Relaxed surfaces of CuAlTe2 (I-42d)

Miller indices refer to the conventional cell with roughly a = 6.0 Å, c = 11.9 Å. A slab's termination, or an adsorbate's site, needn't be the most stable one. Unless it was free, the lattice is the bulk crystal's, which may come from another functional.

A (112) slab (6 Al, 6 Cu and 12 Te atoms), relaxed in r2SCAN+rVV10 with the first 8 atoms held:
24
Lattice="7.3347 0 0 0 8.5066 0 0 0 22.0882" pbc="T T F"
Te 4.875 4.214 10.595
Te 1.207 6.419 10.595
Te 4.83 0.039 10.658
Te 1.162 2.088 10.658
Cu 2.402 0 11.493
Cu 6.069 2.127 11.493
Al 2.402 4.253 11.493
Al 6.069 6.38 11.493
Te 3.729 2.186 7.083
Te 0.061 8.447 7.083
Te 0.051 4.314 7.18
Te 3.719 6.32 7.18
Al 1.225 2.146 7.841
Al 4.892 8.488 7.841
Cu 4.975 4.263 7.981
Cu 1.308 6.37 7.981
Al 0.464 0.072 13.095
Al 4.131 2.055 13.095
Cu 0.307 4.178 13.872
Cu 3.975 6.455 13.872
Te 2.82 4.223 14.114
Te 6.488 6.41 14.114
Te 2.807 0.104 14.339
Te 6.475 2.023 14.339
